Relaxed structures: P63/mmc NiSb(10-10) on Pna21 ZnGeN2(010)

4 cells of NiSb(10-10) on 3 of ZnGeN2(010), with [0001] along [001]; the film is strained by +4.2% and +1.6% in the plane and −2.2% along its normal. The learned potential PET-MAD placed the film on the substrate, for up to three pairs of terminations. DFT then relaxed up to 6 Å on each side of the interface, with the rest of the substrate held and the rest of the film rigid, and the same atoms of each slab alone.

The interface (36 Ge, 72 N, 32 Ni, 32 Sb and 36 Zn atoms), relaxed in r2SCAN+rVV10:
208
Lattice="5.1819 0 0 0 16.3177 0 0 0 44.8" pbc="T T F"
N 0.705 3.039 6.69
N 0.705 8.478 6.69
N 0.705 13.917 6.69
N 3.161 4.91 6.943
N 3.161 10.349 6.943
N 3.161 15.788 6.943
Zn 5.066 4.74 7.009
Zn 5.066 10.179 7.009
Zn 5.066 15.618 7.009
Ge 2.374 3.295 7.099
Ge 2.374 8.735 7.099
Ge 2.374 14.174 7.099
N 3.169 2.18 8.314
N 3.169 7.619 8.314
N 3.169 13.058 8.314
Ge 2.58 0.425 8.42
Zn 5.179 2.222 8.37
Ge 2.58 5.865 8.42
Zn 5.179 7.662 8.37
Ge 2.58 11.304 8.42
Zn 5.179 13.101 8.37
N 0.723 0.347 8.525
N 0.723 5.786 8.525
N 0.723 11.226 8.525
N 3.314 5.092 9.948
N 3.314 10.531 9.948
N 3.314 15.97 9.948
N 0.551 3.241 10.129
Zn 2.585 3.19 10.077
Ge 5.177 5.018 10.055
Zn 2.585 8.63 10.077
N 0.551 8.68 10.129
Ge 5.177 10.457 10.055
N 0.551 14.119 10.129
Zn 2.585 14.069 10.077
Ge 5.177 15.897 10.055
N 0.561 0.53 11.547
N 0.561 5.97 11.547
N 0.561 11.409 11.547
Ge 0 2.301 11.644
Ge 0 7.741 11.644
Ge 0 13.18 11.644
Zn 2.595 0.453 11.651
N 3.322 2.36 11.739
Zn 2.595 5.892 11.651
N 3.322 7.799 11.739
Zn 2.595 11.331 11.651
N 3.322 13.238 11.739
N 0.731 3.08 13.157
Zn 0.004 4.986 13.245
N 0.731 8.519 13.157
Zn 0.004 10.426 13.245
N 0.731 13.958 13.157
Zn 0.004 15.865 13.245
Ge 2.591 3.138 13.252
N 3.152 4.909 13.349
Ge 2.591 8.577 13.252
N 3.152 10.348 13.349
Ge 2.591 14.016 13.252
N 3.152 15.787 13.349
N 3.152 2.189 14.757
N 3.152 7.628 14.757
N 3.152 13.068 14.757
N 0.731 0.36 14.949
Ge 2.591 0.418 14.854
Zn 0.004 2.267 14.861
N 0.731 5.799 14.949
Ge 2.591 5.857 14.854
Zn 0.004 7.706 14.861
N 0.731 11.239 14.949
Ge 2.591 11.297 14.854
Zn 0.004 13.145 14.861
N 3.322 5.079 16.367
N 3.322 10.518 16.367
N 3.322 15.958 16.367
Zn 2.595 3.172 16.455
Ge 0 5.021 16.462
Zn 2.595 8.612 16.455
Ge 0 10.46 16.462
Zn 2.595 14.051 16.455
Ge 0 15.899 16.462
N 0.561 3.25 16.558
N 0.561 8.689 16.558
N 0.561 14.128 16.558
N 0.561 0.53 17.967
N 0.561 5.97 17.967
N 0.561 11.409 17.967
Zn 2.595 0.453 18.071
Ge 0 2.301 18.064
Zn 2.595 5.892 18.071
Ge 0 7.741 18.064
Zn 2.595 11.331 18.071
Ge 0 13.18 18.064
N 3.322 2.36 18.159
N 3.322 7.799 18.159
N 3.322 13.238 18.159
N 0.731 3.08 19.577
N 0.731 8.519 19.577
N 0.731 13.958 19.577
Ge 2.588 3.144 19.659
N 3.155 4.913 19.736
Zn 0.007 4.987 19.665
Ge 2.591 8.573 19.676
N 3.162 10.339 19.741
Zn 0.009 10.421 19.656
Ge 2.591 14.018 19.661
N 3.159 15.783 19.749
Zn 0.007 15.861 19.662
Ge 2.592 0.432 21.231
N 3.159 2.196 21.154
Ge 2.586 5.874 21.213
N 3.143 7.651 21.209
Ge 2.596 11.291 21.221
N 3.17 13.063 21.159
N 0.738 0.369 21.342
Zn 0.007 2.271 21.286
Zn 0.007 7.733 21.337
N 0.741 11.226 21.345
Zn 0.032 13.153 21.329
N 0.731 5.82 21.358
N 3.343 5.018 22.679
N 3.341 10.515 22.742
N 3.345 15.995 22.739
Zn 2.586 3.15 22.848
Zn 2.618 14.121 22.802
Ge 0.007 5.053 22.899
Ge 0.024 10.485 22.902
Ge 0.021 15.929 22.89
N 0.557 3.282 22.977
Zn 2.564 8.643 22.983
N 0.597 14.17 23.032
N 0.529 8.708 23.089
Zn 2.483 5.917 24.117
Zn 2.618 11.667 24.13
N 0.572 0.578 24.348
N 0.618 11.518 24.297
Zn 2.556 0.538 24.359
N 0.56 5.999 24.397
Ge 0.021 2.318 24.514
N 3.326 2.385 24.58
N 3.298 7.669 24.614
Ge 0.063 13.257 24.643
N 3.384 13.43 24.55
Ge 5.178 7.801 24.695
Sb 2.437 14.674 25.998
Sb 2.106 2.961 26.235
Sb 2.408 7.207 26.465
Sb 2.016 10.901 26.496
Ni 0.653 8.803 26.992
Ni 0.785 13.171 27.083
Ni 0.828 5.09 27.168
Ni 3.322 0.903 27.342
Ni 0.758 1 27.312
Ni 3.357 4.964 27.317
Ni 3.407 13.041 27.583
Ni 3.395 9.091 27.676
Sb 4.724 15.198 28.21
Sb 4.649 2.971 28.262
Sb 4.768 11.073 28.266
Sb 4.714 6.931 28.358
Sb 2.031 0.861 29.488
Sb 2.014 4.945 29.498
Sb 1.936 9.027 29.622
Sb 1.953 13.149 29.558
Ni 3.322 2.916 30.517
Ni 3.313 6.991 30.54
Ni 3.334 15.148 30.5
Ni 0.726 2.925 30.551
Ni 0.726 6.963 30.617
Ni 0.71 11.086 30.568
Ni 3.314 11.09 30.573
Ni 0.72 15.184 30.586
Sb 4.601 0.877 31.625
Sb 4.601 4.956 31.625
Sb 4.601 9.036 31.625
Sb 4.601 13.115 31.625
Sb 2.01 2.916 32.802
Sb 2.01 6.996 32.802
Sb 2.01 11.075 32.802
Sb 2.01 15.154 32.802
Ni 0.726 0.877 33.863
Ni 3.295 0.875 33.862
Ni 0.726 4.957 33.863
Ni 3.295 4.954 33.862
Ni 0.726 9.036 33.863
Ni 3.295 9.034 33.862
Ni 0.726 13.116 33.863
Ni 3.295 13.113 33.862
Sb 4.601 2.916 34.86
Sb 4.601 6.995 34.86
Sb 4.601 11.075 34.86
Sb 4.601 15.154 34.86
Sb 2.012 0.874 36.217
Sb 2.012 4.953 36.217
Sb 2.012 9.033 36.217
Sb 2.012 13.112 36.217
Ni 0.681 2.915 37.047
Ni 3.339 2.912 37.05
Ni 0.681 6.995 37.047
Ni 3.339 6.991 37.05
Ni 0.681 11.074 37.047
Ni 3.339 11.07 37.05
Ni 3.339 15.15 37.05
Ni 0.681 15.153 37.047
Sb 4.603 0.874 38.128
Sb 4.603 4.954 38.128
Sb 4.603 9.033 38.128
Sb 4.603 13.113 38.128

The strained slab of P63/mmc NiSb(10-10) alone (32 Ni and 32 Sb atoms), relaxed in r2SCAN+rVV10:
64
Lattice="5.1819 0 0 0 16.3177 0 0 0 25.6" pbc="T T F"
Sb 2.018 2.912 6.883
Sb 2.018 6.991 6.883
Sb 2.018 11.071 6.883
Sb 2.018 15.15 6.883
Ni 0.758 0.872 7.974
Ni 3.278 0.872 7.973
Ni 0.758 4.951 7.974
Ni 3.278 4.952 7.973
Ni 0.758 9.031 7.974
Ni 3.278 9.031 7.973
Ni 0.758 13.11 7.974
Ni 3.278 13.11 7.973
Sb 4.609 2.912 8.781
Sb 4.609 6.991 8.781
Sb 4.609 11.07 8.781
Sb 4.609 15.15 8.781
Sb 2.018 0.873 10.163
Sb 2.018 4.953 10.163
Sb 2.018 9.032 10.163
Sb 2.018 13.112 10.163
Ni 0.706 2.913 11.158
Ni 3.329 2.913 11.158
Ni 0.706 6.993 11.158
Ni 3.329 6.992 11.158
Ni 0.706 11.072 11.158
Ni 3.329 11.072 11.158
Ni 0.706 15.152 11.158
Ni 3.329 15.151 11.158
Sb 4.608 0.874 12.211
Sb 4.608 4.953 12.211
Sb 4.608 9.033 12.211
Sb 4.608 13.112 12.211
Sb 2.018 2.913 13.387
Sb 2.018 6.992 13.387
Sb 2.018 11.072 13.387
Sb 2.018 15.151 13.387
Ni 0.733 0.874 14.449
Ni 3.302 0.872 14.448
Ni 0.733 4.954 14.449
Ni 3.302 4.951 14.448
Ni 0.733 9.033 14.449
Ni 3.302 9.03 14.448
Ni 0.733 13.112 14.449
Ni 3.302 13.11 14.448
Sb 4.608 2.913 15.445
Sb 4.608 6.992 15.445
Sb 4.608 11.072 15.445
Sb 4.608 15.151 15.445
Sb 2.019 0.871 16.803
Sb 2.019 4.95 16.803
Sb 2.019 9.029 16.803
Sb 2.019 13.109 16.803
Ni 0.688 2.912 17.632
Ni 3.346 2.909 17.635
Ni 0.688 6.992 17.632
Ni 3.346 6.988 17.635
Ni 0.688 11.071 17.632
Ni 3.346 11.067 17.635
Ni 3.346 15.147 17.635
Ni 0.688 15.15 17.632
Sb 4.61 0.871 18.713
Sb 4.61 4.951 18.713
Sb 4.61 9.03 18.713
Sb 4.61 13.109 18.713

The interface (36 Ge, 72 N, 32 Ni, 32 Sb and 36 Zn atoms), relaxed in r2SCAN+rVV10:
208
Lattice="5.1819 0 0 0 16.3177 0 0 0 44.8" pbc="T T F"
N 3.163 2.27 6.579
N 3.163 7.709 6.579
N 3.163 13.148 6.579
N 0.75 0.405 6.861
Zn 5.032 2.155 6.885
N 0.75 5.844 6.861
Zn 5.032 7.594 6.885
N 0.75 11.284 6.861
Zn 5.032 13.033 6.885
Ge 2.498 0.713 7.024
Ge 2.498 6.152 7.024
Ge 2.498 11.591 7.024
N 3.332 5.062 8.232
N 3.332 10.502 8.232
N 3.332 15.941 8.232
Zn 2.579 3.211 8.274
Ge 0.012 5.018 8.329
Zn 2.579 8.65 8.274
Ge 0.012 10.457 8.329
Zn 2.579 14.089 8.274
Ge 0.012 15.896 8.329
N 0.553 3.254 8.435
N 0.553 8.693 8.435
N 0.553 14.132 8.435
N 0.553 0.531 9.854
N 0.553 5.97 9.854
N 0.553 11.409 9.854
Zn 2.589 0.462 9.993
Ge 5.174 2.307 9.954
N 3.313 2.367 10.032
Zn 2.589 5.901 9.993
Ge 5.174 7.746 9.954
N 3.313 7.806 10.032
Zn 2.589 11.34 9.993
N 3.313 13.246 10.032
Ge 5.174 13.185 9.954
N 0.731 3.08 11.458
Zn 0.004 4.986 11.546
N 0.731 8.519 11.458
Zn 0.004 10.426 11.546
N 0.731 13.958 11.458
Zn 0.004 15.865 11.546
Ge 2.591 3.138 11.553
N 3.152 4.909 11.65
Ge 2.591 8.577 11.553
N 3.152 10.348 11.65
Ge 2.591 14.016 11.553
N 3.152 15.787 11.65
N 3.152 2.189 13.058
N 3.152 7.628 13.058
N 3.152 13.068 13.058
N 0.731 0.36 13.25
Ge 2.591 0.418 13.155
Zn 0.004 2.267 13.162
N 0.731 5.799 13.25
Ge 2.591 5.857 13.155
Zn 0.004 7.706 13.162
N 0.731 11.239 13.25
Ge 2.591 11.297 13.155
Zn 0.004 13.145 13.162
N 3.322 5.079 14.668
N 3.322 10.518 14.668
N 3.322 15.958 14.668
Zn 2.595 3.172 14.756
Ge 0 5.021 14.763
Zn 2.595 8.612 14.756
Ge 0 10.46 14.763
Zn 2.595 14.051 14.756
Ge 0 15.899 14.763
N 0.561 3.25 14.859
N 0.561 8.689 14.859
N 0.561 14.128 14.859
N 0.561 0.53 16.268
N 0.561 5.97 16.268
N 0.561 11.409 16.268
Zn 2.595 0.453 16.372
Ge 0 2.301 16.364
Zn 2.595 5.892 16.372
Ge 0 7.741 16.364
Zn 2.595 11.331 16.372
Ge 0 13.18 16.364
N 3.322 2.36 16.46
N 3.322 7.799 16.46
N 3.322 13.238 16.46
N 0.731 3.08 17.878
N 0.731 8.519 17.878
N 0.731 13.958 17.878
Ge 2.591 3.138 17.973
Zn 0.004 4.986 17.965
Ge 2.591 8.577 17.973
Zn 0.004 10.426 17.965
Ge 2.591 14.016 17.973
Zn 0.004 15.865 17.965
N 3.152 4.909 18.069
N 3.152 10.348 18.069
N 3.152 15.787 18.069
N 3.152 2.189 19.478
N 3.152 7.628 19.478
N 3.152 13.068 19.478
Ge 2.591 0.426 19.564
Zn 5.181 2.276 19.58
Ge 2.595 5.853 19.588
Zn 0.002 7.704 19.576
Ge 2.59 11.298 19.564
Zn 5.181 13.136 19.564
N 0.733 0.377 19.653
N 0.733 5.795 19.67
N 0.733 11.241 19.655
N 3.314 5.08 21.122
N 3.323 10.512 21.061
Zn 2.595 14.073 21.149
Ge 0 15.896 21.142
N 3.326 15.969 21.072
Zn 2.577 3.165 21.228
Ge 5.177 5.018 21.172
Zn 2.593 8.611 21.172
Ge 5.179 10.456 21.158
N 0.571 14.136 21.233
N 0.532 3.239 21.291
N 0.555 8.684 21.26
N 0.57 11.419 22.648
N 0.571 0.523 22.659
N 0.584 5.999 22.677
Zn 2.588 11.402 22.739
Ge 0.031 13.178 22.748
Zn 2.59 0.448 22.783
Ge 5.147 2.278 22.815
Ge 0.006 7.774 22.805
N 3.359 13.282 22.824
Zn 2.607 5.909 22.89
N 3.325 7.789 22.895
N 3.288 2.31 22.951
Zn 5.152 4.854 24.128
N 0.787 13.938 24.247
Zn 0.017 15.707 24.178
N 0.682 3.059 24.299
N 0.739 8.618 24.257
Ge 2.545 8.815 24.255
Zn 5.075 10.422 24.288
N 3.126 10.526 24.395
Ge 2.607 13.996 24.361
N 3.195 15.777 24.443
Ge 2.498 3.001 24.533
N 3.173 4.796 24.512
Sb 3.624 0.29 26.343
Sb 3.737 12.715 26.426
Sb 3.689 4.733 26.543
Sb 3.786 8.467 26.566
Ni 2.61 2.488 26.975
Ni 5.125 2.536 27.29
Ni 5.007 10.621 27.401
Ni 2.467 10.658 27.373
Ni 5.012 14.737 27.485
Ni 5.075 6.556 27.561
Ni 2.433 14.733 27.6
Ni 2.437 6.573 27.692
Sb 1.165 0.514 28.303
Sb 1.164 12.665 28.318
Sb 1.193 4.456 28.366
Sb 1.19 8.656 28.368
Sb 3.715 2.463 29.481
Sb 3.724 10.648 29.63
Sb 3.776 14.722 29.706
Sb 3.809 6.564 29.765
Ni 2.434 0.451 30.607
Ni 5.036 0.468 30.637
Ni 2.45 4.501 30.625
Ni 5.038 4.47 30.649
Ni 2.442 12.677 30.644
Ni 5.047 12.667 30.646
Ni 2.451 8.608 30.674
Ni 5.054 8.641 30.659
Sb 1.156 2.481 31.711
Sb 1.156 6.561 31.711
Sb 1.156 10.64 31.711
Sb 1.156 14.72 31.711
Sb 3.747 0.441 32.888
Sb 3.747 4.521 32.888
Sb 3.747 8.6 32.888
Sb 3.747 12.679 32.888
Ni 2.462 2.482 33.949
Ni 5.031 2.479 33.949
Ni 2.462 6.561 33.949
Ni 5.031 6.559 33.949
Ni 2.462 10.641 33.949
Ni 5.031 10.638 33.949
Ni 2.462 14.72 33.949
Ni 5.031 14.717 33.949
Sb 1.156 0.441 34.946
Sb 1.156 4.521 34.946
Sb 1.156 8.6 34.946
Sb 1.156 12.679 34.946
Sb 3.748 2.478 36.303
Sb 3.748 6.558 36.303
Sb 3.748 10.637 36.303
Sb 3.748 14.717 36.303
Ni 2.418 0.44 37.133
Ni 5.076 0.437 37.136
Ni 2.418 4.52 37.133
Ni 5.076 4.516 37.136
Ni 2.418 8.599 37.133
Ni 5.076 8.595 37.136
Ni 2.418 12.679 37.133
Ni 5.076 12.675 37.136
Sb 1.157 2.479 38.214
Sb 1.157 6.558 38.214
Sb 1.157 10.638 38.214
Sb 1.157 14.717 38.214
